Relaxed surfaces of Ca4Ir3O10 (P21/c)

Miller indices refer to the conventional cell with roughly a = 6.6 Å, b = 12.8 Å, c = 5.3 Å, beta = 111.6°. A slab's termination, or an adsorbate's site, needn't be the most stable one. Unless it was free, the lattice is the bulk crystal's, which may come from another functional.

A (031) slab (32 Ca, 24 Ir and 80 O atoms, net moment 11.6 μB), relaxed in r2SCAN with the first 54 atoms held:
136
Lattice="6.6413 0 0 -0.8506 19.6433 0 0 0 28.765" pbc="T T F"
O 0.768 13.688 11.805
O 5.082 9.861 12.013
O 4.116 6.625 12.055
Ca 6.07 5.629 12.241
O 2.465 8.785 12.211
Ca 1.761 0.56 12.364
O 2.361 18.382 12.411
Ca 3.467 15.125 12.531
O 0.734 3.622 12.657
Ir 5.676 2.522 12.756
Ir 1.93 12.344 12.756
O 3.977 1.422 12.856
Ca 0.393 9.562 12.982
Ca 2.951 4.484 13.148
O 1.5 6.306 13.102
O 1.395 15.902 13.302
Ca 4.432 19.059 13.271
O 5.42 14.826 13.499
O -0.256 18.063 13.457
O 3.092 11 13.708
O 0.231 12.119 13.838
Ir 0.578 14.162 13.803
O 0.197 1.423 13.982
Ca 3.916 8.53 14.014
O 5.101 3.916 14.118
Ir 1.543 17.684 14.083
O 2.505 13.537 14.297
O 6.067 7.501 14.468
O 3.47 17.122 14.647
Ir 0.388 3.354 14.682
Ca 4.656 12.508 14.751
O 1.734 19.615 14.783
O 1.699 8.919 14.927
Ir 1.353 6.876 14.962
O 5.48 10.038 15.057
O 2.186 2.975 15.308
O 3.151 6.212 15.266
Ca 4.139 1.979 15.494
O 0.535 5.135 15.463
Ca 5.621 16.554 15.617
O 0.43 14.732 15.663
Ca 1.537 11.475 15.783
O 4.595 19.616 15.909
Ir 0 8.694 16.009
Ir 2.895 18.516 16.009
O 1.196 17.415 16.108
Ca 5.105 5.913 16.234
Ca 1.02 0.834 16.4
O 6.211 2.656 16.354
Ca 2.502 15.409 16.524
O 6.106 12.253 16.554
O 4.455 14.413 16.71
O 3.49 11.176 16.752
O 1.162 7.35 16.96
O 4.887 12.504 7.733
O 0.483 7.153 8.109
Ir 5.362 14.319 8.101
O 3.417 14.748 8.153
Ca 1.319 16.197 8.302
O 1.784 4.635 8.409
O 5.715 16.276 8.449
O 0.523 13.927 8.469
O 3.135 17.527 8.538
Ir 4.773 10.932 8.601
O 6.017 9.64 8.755
O 5.083 2.37 9.18
Ca 1.464 9.036 9.225
Ca 3.95 4.489 9.408
Ir 1.152 6.099 9.416
O 2.967 7.204 9.45
Ca 5.3 18.814 9.393
Ir 4.064 16.03 9.56
O 3.385 10.244 9.683
O 6.127 5.215 9.877
Ca 2.247 13.464 9.854
Ca 0.584 3.163 10.01
O 0.707 18.075 10.034
O 3.236 19.637 9.978
Ca 4.937 8.13 10.306
O 2.44 2.031 10.55
O 2.244 15.77 10.524
Ir 2.595 17.868 10.484
Ir 4.272 1.729 10.784
O 0.438 7.632 10.839
O 4.918 14.727 10.801
O 2.169 5.075 10.861
O 4.556 17.425 11.033
Ca 5.726 12.471 11.064
O 1.301 11.152 11.223
O 6.227 1.122 11.349
Ir 2.322 7.001 11.423
O 4.527 3.638 11.533
O 3.587 12.576 11.606
Ca -0.115 16.243 11.606
Ir 3.253 10.538 11.684
Ir 5.318 10.5 17.081
Ca 2.045 4.794 17.159
O 4.985 8.462 17.159
O 4.045 17.4 17.232
Ir -0.392 14.037 17.342
O 3.196 0.273 17.416
O 0.63 9.886 17.542
O 4.015 3.613 17.732
Ca 2.846 8.567 17.701
O 1.492 13.405 17.926
O -0.239 15.963 17.904
O 3.653 6.31 17.964
Ir 4.299 19.309 17.981
O 6.327 5.268 18.241
O -0.51 19.007 18.215
Ir 5.976 3.17 18.281
Ca 3.634 12.908 18.459
O 1.223 2.962 18.731
O 5.335 1.4 18.787
Ca 1.346 17.874 18.755
Ca -0.316 7.574 18.911
O 2.444 15.822 18.888
O 5.186 10.794 19.082
Ir 4.508 5.007 19.205
O 5.604 13.834 19.315
Ir 0.778 14.939 19.349
Ca 3.272 2.224 19.372
Ca 4.621 16.548 19.357
Ca 0.466 12.002 19.54
O 3.489 18.667 19.585
O 2.554 11.397 20.01
O 5.436 3.511 20.227
Ir 3.798 10.106 20.164
O 2.857 4.762 20.316
O 1.407 7.11 20.296
O 0.146 16.403 20.356
Ca 0.611 4.841 20.463
O 5.155 6.29 20.612
Ir 3.21 6.719 20.664
O 1.447 13.885 20.656
O 3.684 8.533 21.032

A (13-1) slab (32 Ca, 24 Ir and 80 O atoms, net moment 7.3 μB), relaxed in r2SCAN with the first 54 atoms held:
136
Lattice="6.7891 0 0 0.2473 19.4061 0 0 0 28.6436" pbc="T T F"
O 4.714 0.167 11.974
O 1.63 4.435 11.959
O 6.052 16.376 12.015
Ca 4.072 15.429 12.17
Ca 1.85 10.426 12.289
O 5.895 2.73 12.375
O 0.932 7.145 12.355
Ca 6.236 5.34 12.521
O 2.624 12.68 12.646
Ir 1.09 2.632 12.712
Ir 4.609 12.336 12.712
O 6.593 11.991 12.777
Ca 2.981 19.331 12.903
O 3.075 2.535 13.049
Ca 0.578 14.245 13.134
O 1.495 17.527 13.068
Ca 5.145 9.242 13.254
O 4.256 5.098 13.45
O 3.165 8.295 13.408
O 0.55 0.83 13.464
Ir 2.505 4.354 13.836
O 5.104 13.881 13.933
O 2.586 15.096 13.951
Ca 6.277 18.26 13.992
Ir 1.414 7.841 14.113
O 0.54 9.717 14.207
O 4.014 17.431 14.279
O 0.595 3.705 14.365
O 4.068 11.418 14.437
Ir 3.194 13.295 14.531
Ca 5.121 2.875 14.652
O 2.023 6.04 14.693
O 6.293 7.254 14.711
Ir 2.104 16.781 14.807
O 3.811 0.9 15.179
O 1.443 12.841 15.236
O 0.353 16.037 15.194
Ca 6.252 11.893 15.39
Ca 4.031 6.891 15.51
O 3.113 3.609 15.576
O 1.534 18.601 15.595
Ca 1.627 1.805 15.741
Ir 6.789 8.8 15.932
O 4.805 9.145 15.866
Ir 3.518 18.503 15.932
O 1.984 8.456 15.998
Ca 5.162 15.795 16.123
O 3.676 13.991 16.288
O 5.503 18.406 16.269
Ca 2.758 10.709 16.354
Ca 0.537 5.707 16.474
O 5.346 4.76 16.628
O 6.436 1.563 16.67
O 2.978 16.7 16.685
O 6.999 19.3 7.445
O 5.119 2.576 7.547
O 6.177 5.066 7.974
Ir 5.376 0.81 8.11
O 2.229 14.198 8.318
Ir 4.505 4.114 8.5
Ca 0.599 10.057 8.685
O 4.209 19.173 8.696
O 6.2 8.125 8.763
Ca 1.951 18.607 8.856
O 2.899 3.261 9.003
O 5.364 10.925 9.008
Ir 3.017 15.658 9.014
O 3.862 6.018 9.087
O 4.81 15.791 9.083
O 1.089 16.375 9.251
Ir 5.778 6.242 9.472
Ca 0.841 3.755 9.606
Ca 6.808 14.333 9.598
Ca 4.282 9.077 9.747
O 5.84 1.675 9.806
O 0.987 6.191 9.842
O 0.933 11.949 10.019
O 2.074 8.795 10.189
O 5.388 4.451 10.255
Ca 2.883 12.913 10.303
Ca 5.231 17.847 10.334
Ir 0.322 7.93 10.601
O 3.016 17.086 10.561
O 0.555 18.653 10.654
Ir 5.961 11.448 10.831
Ca 3.944 2.449 10.983
O 5.094 13.388 10.954
O 1.608 1.601 11.051
O 5.199 7.33 11.161
Ir 1.135 16.767 11.236
O 1.639 14.822 11.261
Ca 2.908 6.404 11.35
O 6.598 9.639 11.411
Ir 6.515 0.918 11.537
O 4.089 10.775 11.485
Ir 4.635 0.811 17.107
O 0.52 10.361 17.159
O 4.8 11.497 17.232
Ca 1.701 14.732 17.293
Ir 3.474 4.368 17.408
O 2.97 6.314 17.383
O 6.198 13.806 17.482
O 2.753 0.129 17.592
O 6.304 7.748 17.69
Ca 0.664 18.687 17.661
Ir 5.436 9.688 17.813
O 4.054 2.483 17.99
Ir 4.286 13.206 18.042
O 1.592 4.05 18.083
Ca 6.167 3.289 18.31
Ca 1.725 8.223 18.341
O 6.01 16.685 18.389
O 2.535 12.341 18.454
O 3.675 9.187 18.624
O 5.31 0.055 18.838
O 3.622 14.944 18.802
Ca 0.327 12.059 18.896
Ca 4.59 6.802 19.046
Ca 3.767 17.381 19.038
Ir 5.619 14.894 19.171
O 3.519 4.761 19.393
O 6.588 5.344 19.56
Ir 1.591 5.478 19.63
O 6.033 10.211 19.636
O 0.746 15.118 19.556
O 1.71 17.874 19.64
Ca 2.658 2.529 19.788
O 0.399 1.963 19.948
O 5.197 13.011 19.881
Ca 4.009 11.079 19.959
Ir 6.893 17.022 20.144
O 2.379 6.937 20.326
Ir 5.774 0.92 20.534
O 5.221 16.07 20.67
O 6.279 18.56 21.096
O 4.399 1.836 21.198

A (12-1) slab (24 Ca, 18 Ir and 60 O atoms, net moment 5.4 μB), relaxed in r2SCAN with the first 40 atoms held:
102
Lattice="6.7891 0 0 2.4279 16.1942 0 0 0 27.5629" pbc="T T F"
Ca 3.849 3.237 11.522
Ca 7.367 15.325 11.48
O 6.593 13.045 11.578
O 1.586 2.481 11.968
O 0.158 0.128 12.111
O 7.722 8.212 12.128
O 1.63 5.478 12.279
O 5.104 15.128 12.335
Ir 6.465 1.949 12.615
Ca 6.236 6.477 12.649
Ca 5.145 10.446 12.592
O 3.165 9.549 12.931
O 5.895 3.889 13.025
Ir 3.194 14.672 13.037
O 4.714 1.297 13.142
O 4.068 12.814 13.318
Ir 1.09 3.861 13.375
O 7.329 11.101 13.431
O 4.256 6.424 13.608
O 3.075 3.832 13.724
Ir 1.414 9.243 13.712
O 8.232 14.367 13.818
Ca 2.734 1.245 14.101
Ir 2.505 5.772 14.135
Ca 6.252 13.469 14.158
O 6.293 8.788 14.415
O 0.55 2.243 14.471
O 2.023 7.594 14.639
O 3.676 15.704 14.621
O 7.384 5.24 14.782
Ca 5.121 4.485 15.228
O 4.805 10.87 15.172
Ca 4.031 8.591 15.27
Ir 6.789 10.546 15.304
Ca 2.758 12.501 15.339
Ca 6.029 0.413 15.381
O 1.984 10.221 15.437
O 6.195 15.851 15.827
O 3.113 5.387 15.987
O 4.766 13.498 15.97
Ca 7.484 10.282 8.036
O 5.471 11.229 8.155
O 4.908 2.773 8.341
O 6.041 5.284 8.262
O 6.164 8.444 8.429
Ir 4.329 4.471 8.904
Ca 2.837 13.661 9.024
O 3.792 6.506 9.063
O 7.907 12.274 9.073
O 9.17 15.925 9.095
Ir 5.521 1.164 9.225
Ca 4.27 9.619 9.242
O 2.686 3.8 9.534
Ir 5.678 6.759 9.483
O 5.11 13.994 9.545
O 2.081 9.264 9.715
Ir 6.014 12.144 9.782
O 7.666 6.722 9.887
Ca 0.653 4.339 10.123
O 3.913 0.847 10.186
Ir 7.08 8.595 10.27
Ca 1.773 0.373 10.515
O 4.1 11.648 10.519
O 5.186 5.178 10.588
O 5.994 2.387 10.698
O 6.604 10.454 10.711
O 5.152 8.172 10.927
Ca 2.885 7.252 11.268
O 2.585 13.751 11.284
Ca 1.815 11.464 11.448
Ir 4.603 13.405 11.432
O 7.295 12.348 16.171
O 3.738 2.639 16.339
Ca 7.33 7.495 16.307
Ir 4.315 15.338 16.496
O 5.317 6.737 16.893
Ir 5.409 11.845 16.918
O 1.348 1.024 16.97
O 2.558 14.596 17.068
O 6.248 9.939 17.231
Ir 3.303 0.969 17.316
O 2.844 8.432 17.321
Ca 1.884 3.838 17.418
O 5.244 1.087 17.633
Ir 3.469 6.497 17.579
Ca 7.152 14.342 17.558
O 3.607 11.599 17.766
Ca 8.37 10.629 17.91
Ir 4.91 3.095 17.972
O 1.467 6.111 18.077
O 5.255 15.445 18.327
O 6.555 3.731 18.417
O 4.06 4.796 18.455
O 6.045 12.65 18.646
O 3.184 2.342 18.678
Ca 4.026 13.625 18.785
Ca 4.585 9.636 18.887
Ca 6.022 6.016 19.001
Ir 1.993 7.901 19.076
O 4.036 7.468 19.241
O 7.101 8.003 19.713
O 2.481 9.674 19.727

A (12-1) slab (40 Ca, 30 Ir and 100 O atoms, net moment 8.7 μB), relaxed in r2SCAN with the first 40 atoms held:
170
Lattice="6.7891 0 0 2.4279 16.1942 0 0 0 35.281" pbc="T T F"
Ca 2.758 12.501 15.339
Ca 6.029 0.413 15.381
O 1.984 10.221 15.437
O 6.195 15.851 15.827
O 3.113 5.387 15.987
O 4.766 13.498 15.97
O 3.811 2.654 16.138
O 7.285 12.304 16.194
Ca 1.627 3.652 16.508
Ca 7.326 7.622 16.451
Ir 4.285 15.319 16.474
O 5.346 6.724 16.79
O 1.287 1.065 16.884
Ir 5.375 11.848 16.896
O 2.533 14.667 17.001
Ir 3.271 1.036 17.234
O 6.249 9.99 17.177
O 2.721 8.277 17.29
O 6.436 3.6 17.467
O 5.255 1.008 17.583
Ir 3.595 6.419 17.571
O 3.624 11.543 17.677
Ir 4.685 2.948 17.994
Ca 1.644 10.645 18.017
Ca 7.343 14.615 17.96
O 1.685 5.963 18.274
O 5.159 15.613 18.33
O 4.203 4.769 18.498
O 5.857 12.88 18.48
O 2.775 2.416 18.641
O 6.985 8.046 19.031
Ca 0.512 1.66 19.087
Ca 6.211 5.766 19.129
Ir 2.181 7.721 19.163
Ca 4.939 9.676 19.198
Ca 3.849 13.782 19.24
O 4.165 7.397 19.296
O 8.375 13.027 19.686
O 5.294 2.563 19.846
O 6.947 10.673 19.829
Ca 7.494 10.256 8.028
O 5.448 11.184 8.152
O 6.037 5.235 8.303
O 4.88 2.718 8.375
O 6.143 8.429 8.451
Ir 4.351 4.409 8.974
O 7.865 12.268 9.017
Ca 2.736 13.733 9.035
O 2.511 16.005 8.992
O 3.812 6.442 9.12
Ir 5.567 1.121 9.241
Ca 4.268 9.594 9.308
Ir 5.704 6.729 9.514
O 5.045 13.935 9.463
O 2.751 3.745 9.69
O 2.071 9.298 9.7
Ir 5.968 12.136 9.728
O 7.714 6.745 9.836
Ca 0.715 4.399 10.195
O 3.993 0.829 10.265
Ir 7.098 8.587 10.271
Ca 1.802 0.529 10.51
O 4.069 11.665 10.509
O 6.184 2.338 10.649
O 5.221 5.143 10.62
O 6.566 10.453 10.701
O 5.194 8.125 10.95
Ca 2.956 7.172 11.306
O 2.523 13.743 11.298
Ca 1.802 11.441 11.417
Ir 4.551 13.442 11.383
O 6.514 13.079 11.455
Ca 4.007 3.167 11.711
Ca 7.301 15.372 11.774
O 0.144 0.116 12.069
O 1.71 2.381 12.071
O 7.82 8.218 12.1
O 1.632 5.465 12.244
O 5.051 15.196 12.287
Ir 6.53 1.938 12.593
Ca 5.12 10.588 12.662
Ca 6.321 6.632 12.85
O 3.165 9.656 12.911
O 5.938 3.878 12.986
Ir 3.187 14.675 13.025
O 4.746 1.293 13.176
O 4.113 12.82 13.291
Ir 1.117 3.859 13.38
O 7.331 11.166 13.425
O 4.271 6.423 13.594
Ir 1.431 9.278 13.696
O 3.1 3.848 13.77
O 8.213 14.379 13.84
Ir 2.509 5.787 14.129
Ca 2.75 1.285 14.187
Ca 6.253 13.433 14.233
O 6.301 8.765 14.401
O 0.506 2.263 14.487
O 2.027 7.614 14.624
O 3.683 15.702 14.601
O 7.366 5.259 14.749
Ca 5.117 4.469 15.217
O 4.805 10.878 15.16
Ca 4.022 8.611 15.272
Ir 6.794 10.54 15.299
O 2.676 9.475 20.023
O 8.498 15.997 19.99
Ca 3.837 0.787 20.337
Ca 2.761 4.741 20.275
Ir 6.45 12.5 20.317
O 0.79 3.871 20.607
O 5.926 14.459 20.692
Ir 7.58 9.053 20.765
O 4.693 11.923 20.802
O 1.672 7.211 21.061
Ir 7.895 14.419 21.116
O 4.926 5.447 21.16
O 1.906 0.706 21.419
Ir 5.836 3.577 21.416
O 5.875 8.699 21.547
O 3.093 14.334 21.508
Ca 3.935 7.668 21.778
Ir 0.103 0.089 21.882
Ca 2.784 11.94 22.043
O 7.289 12.774 22.144
O 3.941 3.078 22.165
O 6.507 1.941 22.331
O 8.127 10.102 22.344
O 7.35 15.864 22.46
Ca 5.047 15.036 22.832
Ca 1.697 2.916 22.944
O 2.493 5.225 22.877
Ir 4.466 4.826 23.032
Ca 7.349 6.742 23.038
O 6.471 4.538 23.133
Ca 6.301 11.076 23.365
O 3.969 10.214 23.501
O 2.559 7.87 23.716
O 3.091 15.941 23.777
O 5.019 6.626 23.871
Ca 4.975 1.704 23.97
O 3.922 13.21 24.092
Ir 2.08 9.713 24.183
O 2.931 1.106 24.64
Ir 3.128 6.177 24.642
O 8.356 11.642 24.565
O 7.103 9.005 24.788
O 0.449 2.77 25.049
O 3.918 4.263 24.963
Ir 3.515 11.514 25.04
Ca 4.879 8.634 25.165
Ir 1.099 0.862 25.336
Ca 8.794 14.373 25.304
O 1.307 5.955 25.474
O 5.438 11.668 25.456
Ca 6.043 4.981 25.617
Ir 5.051 13.678 25.756
O 5.892 0.488 25.865
O 3.032 9.779 26.01
O 4.134 15.358 26.218
O 6.665 14.315 26.295
O 3.782 6.974 26.352
O 3.345 12.86 26.428
Ca 1.76 7.996 26.473
Ca 2.269 4.003 26.619
Ca 3.66 0.417 26.764
Ir 6.43 2.284 26.833
O 1.685 1.849 26.981
O 4.749 2.409 27.47
O 6.944 4.054 27.456

A (010) slab (8 Ca, 6 Ir and 20 O atoms, net moment 2 μB), relaxed in r2SCAN:
34
Lattice="5.2558 0 0 -2.439 6.1772 0 0 0 27.1042" pbc="T T F"
O 2.2 1.765 7.55
O 0.028 3.569 8.03
Ir 0.521 1.864 8.453
O -2.056 5.865 8.474
Ca 0.417 5.972 8.505
Ca 3.075 3.371 8.957
O 4.154 1.482 9.803
O 1.429 1.286 10.14
O 1.516 4.55 10.41
Ir 2.848 6.094 10.402
O -1.165 4.584 10.948
Ca 0.04 2.763 11.779
Ca 2.546 0.371 12.141
Ir 2.513 4.495 12.245
O 5.009 0.416 12.39
O 2.453 2.587 12.406
O 0.694 4.554 13.084
O 3.322 4.554 14.02
O 2.381 0.416 14.714
O -0.175 2.587 14.698
Ir -0.115 4.495 14.859
Ca -0.082 0.371 14.963
Ca 2.668 2.763 15.325
O 1.463 4.584 16.156
O -1.112 4.55 16.694
Ir 0.22 6.094 16.702
O 4.057 1.286 16.965
O 1.526 1.482 17.301
Ca 0.447 3.371 18.148
O 0.572 5.865 18.631
Ca -2.211 5.972 18.599
Ir 3.149 1.864 18.651
O 2.656 3.569 19.075
O -0.428 1.765 19.554

A (10-2) slab (32 Ca, 24 Ir and 80 O atoms, net moment 7.8 μB), relaxed in r2SCAN with the first 60 atoms held:
136
Lattice="12.3602 0 0 0 13.0682 0 0 0 25.8749" pbc="T T F"
O 1.479 9.309 10.893
O 7.659 10.293 10.893
O 0.742 1.944 11.52
O 6.922 4.59 11.52
Ir 0.161 0 11.624
Ca 6.952 1.682 11.598
Ir 11.017 1.991 11.552
O 9.089 2.206 11.622
O 2.909 4.328 11.622
Ir 4.837 4.543 11.552
Ca 0.772 4.852 11.598
Ir 6.341 6.534 11.624
Ca 3.361 8.132 11.596
O 9.773 8.74 11.626
O 3.593 10.862 11.626
Ca 9.541 11.47 11.596
Ca 3.14 1.598 11.652
Ca 9.32 4.936 11.652
Ca 11.91 8.216 11.65
O 5.76 8.478 11.728
Ir 7.844 8.525 11.696
Ir 1.664 11.077 11.696
O 11.94 11.124 11.728
Ca 5.73 11.386 11.65
O 5.023 2.775 12.356
O 11.203 3.759 12.356
O 8.055 6.718 12.667
O 1.875 12.885 12.667
O 1.451 7.192 12.763
O 7.631 12.411 12.763
O 11.311 0.658 13.112
O 5.131 5.876 13.112
O 4.707 0.184 13.207
O 10.887 6.351 13.207
O 7.739 9.309 13.519
O 1.559 10.293 13.519
O 7.002 1.944 14.147
O 0.822 4.59 14.147
Ca 0.852 1.682 14.225
Ir 4.917 1.991 14.179
O 2.989 2.206 14.249
O 9.169 4.328 14.249
Ir 11.098 4.543 14.179
Ca 7.032 4.852 14.225
Ca 9.621 8.132 14.223
Ca 3.441 11.47 14.223
Ir 6.421 0 14.251
Ca 9.401 1.598 14.279
Ca 3.221 4.936 14.279
Ir 0.241 6.534 14.251
Ca 5.81 8.216 14.277
Ir 1.745 8.525 14.322
O 3.673 8.74 14.253
O 9.853 10.862 14.253
Ir 7.925 11.077 14.322
Ca 11.99 11.386 14.277
O 12.02 8.478 14.354
O 5.84 11.124 14.354
O 11.283 2.775 14.982
O 5.103 3.759 14.982
O 1.211 7.356 7.594
O 7.391 12.246 7.594
O 4.365 0.115 8.162
O 10.545 6.42 8.162
O 7.675 9.294 8.21
O 1.495 10.308 8.21
O 2.801 2.451 8.799
O 8.981 4.083 8.799
Ir 4.601 1.923 9.039
Ir 10.782 4.611 9.039
Ir 0.019 6.592 8.978
Ir 1.631 8.598 9.012
Ir 7.812 11.004 9.012
Ir 6.199 13.01 8.978
O 6.7 1.924 9.065
O 0.52 4.61 9.065
Ca 9.525 8.291 9.126
O 3.538 8.83 9.149
O 9.718 10.773 9.149
Ca 3.345 11.311 9.126
Ca 0.723 1.822 9.233
Ca 6.903 4.712 9.233
O 11.901 8.566 9.198
O 5.72 11.036 9.198
Ca 9.082 1.621 9.295
Ca 2.902 4.913 9.295
Ca 5.784 8.619 9.29
Ca 11.964 10.984 9.29
O 11.046 2.76 9.653
O 4.865 3.774 9.653
O 1.768 6.783 10.023
O 7.555 7.11 10.046
O 1.375 12.492 10.046
O 7.948 12.82 10.023
O 10.855 0.213 10.45
O 5.084 0.664 10.501
O 11.264 5.87 10.501
O 4.675 6.321 10.45
O 1.907 6.747 15.425
O 7.678 7.198 15.374
O 1.498 12.404 15.374
O 8.087 12.855 15.425
O 5.207 0.576 15.828
O 11.387 5.958 15.828
O 10.994 0.248 15.852
O 4.814 6.286 15.852
O 1.716 9.294 16.222
O 7.896 10.308 16.222
Ca 6.978 2.085 16.585
Ca 0.798 4.45 16.585
Ca 3.68 8.155 16.58
Ca 12.039 8.357 16.642
Ca 5.859 11.246 16.642
Ca 9.86 11.447 16.58
Ca 3.236 1.757 16.749
O 0.861 2.032 16.677
O 9.224 2.296 16.726
O 3.044 4.239 16.726
O 7.041 4.502 16.677
Ca 9.416 4.777 16.749
O 6.062 8.458 16.81
Ir 8.16 8.457 16.836
Ir 1.98 11.145 16.836
O 12.242 11.145 16.81
Ir 0.383 0.058 16.897
Ir 11.13 2.064 16.863
Ir 4.95 4.47 16.863
Ir 6.563 6.476 16.897
O 9.961 8.986 17.076
O 3.781 10.617 17.076
O 5.086 2.76 17.665
O 11.266 3.774 17.665
O 8.397 6.649 17.712
O 2.217 12.954 17.712
O 11.55 0.822 18.281
O 5.37 5.712 18.281

A (011) slab (24 Ca, 18 Ir and 60 O atoms, net moment 5.6 μB), relaxed in r2SCAN with the first 42 atoms held:
102
Lattice="6.6413 0 0 1.9302 13.9527 0 0 0 29.5268" pbc="T T F"
O 6.838 4.862 11.782
Ca 2.726 13.315 11.872
Ca 5.283 2.755 12.089
O 2.186 6.854 12.231
O 0.595 1.961 12.718
Ca 4.139 6.059 12.859
Ca 1.985 9.452 13.076
O 2.584 3.952 13.167
O 6.211 7.059 13.305
O 3.549 11.272 13.295
Ca 6.248 12.883 13.268
Ir 2.393 1.917 13.447
O 4.176 13.93 13.587
O 6.411 10.222 13.702
O 4.136 8.754 13.956
O 4.321 1.683 14.208
O 5.445 4.478 14.162
Ca 1.02 5.469 14.195
O 8.201 13.069 14.263
Ir 6.064 8.431 14.684
Ir 3.746 3.551 14.763
Ir 4.711 10.527 14.763
Ir 3.358 12.623 14.842
Ca 6.472 1.632 15.331
O 3.171 5.419 15.318
O 1.221 7.985 15.263
O 2.046 2.624 15.364
O 5.286 12.301 15.571
O 3.012 10.832 15.825
O 5.246 7.124 15.94
Ir 5.099 5.184 16.08
O 1.281 0.042 16.221
O 5.873 9.782 16.232
Ca 3.174 8.171 16.259
O 4.908 3.149 16.36
Ca 7.437 11.602 16.451
Ca 3.353 1.042 16.667
O 6.897 5.141 16.809
O 5.306 0.248 17.296
Ca 2.209 4.346 17.438
O 0.654 2.239 17.745
Ca 6.697 7.74 17.654
O 2.665 4.082 7.05
Ca 7.314 4.898 7.765
O 4.913 5.361 8.322
Ir 3.709 3.776 8.478
O 5.915 13.29 8.559
O 1.673 8.923 8.723
O 3.861 1.95 8.834
Ca 6.229 1.151 8.961
Ca 4.107 11.954 9.016
O 1.888 11.853 9.159
O 6.703 3.425 9.374
O 6.081 10.647 9.528
O 1.533 0.317 9.591
O 1.036 6.106 9.626
Ca 2.964 7.463 9.98
Ir 3.421 0.511 10.131
Ir 5.865 5.168 10.056
Ir 8 10.121 10.065
Ir 6.831 12.4 10.107
O 4.197 4.173 10.451
O 5.042 6.881 10.796
O 3.168 9.651 10.776
O 5.415 0.36 10.892
Ca 1.884 3.598 10.939
O 5.059 12.669 11.129
O 7.147 8.791 11.316
Ir 7.007 6.851 11.471
O 3.109 1.776 11.598
O 7.736 11.464 11.646
Ca 5.17 9.955 11.69
Ca 4.252 11.099 17.837
O 4.383 5.325 17.929
O 1.686 9.59 17.881
Ir 0.485 0.25 18.056
O 2.275 12.263 18.211
O 4.363 8.385 18.398
Ca 5.608 3.503 18.588
O 2.077 6.741 18.635
O 2.45 0.22 18.731
O 6.254 11.403 18.751
O 3.295 2.928 19.076
Ir 4.071 6.591 19.396
Ir 2.591 8.655 19.42
Ir 1.627 1.934 19.471
Ir 8.064 10.933 19.462
Ca 6.458 13.591 19.547
O 6.456 0.995 19.901
O 5.959 6.785 19.936
O 3.341 10.407 19.999
O 0.788 3.676 20.153
O 7.534 9.201 20.368
Ca 5.315 9.1 20.511
Ca 1.263 5.951 20.566
O 3.631 5.152 20.693
O 7.749 12.131 20.804
Ir 3.783 3.326 21.049
O 3.508 7.764 20.968
O 2.579 1.741 21.205
Ca 6.82 2.203 21.761
O 4.827 3.019 22.477
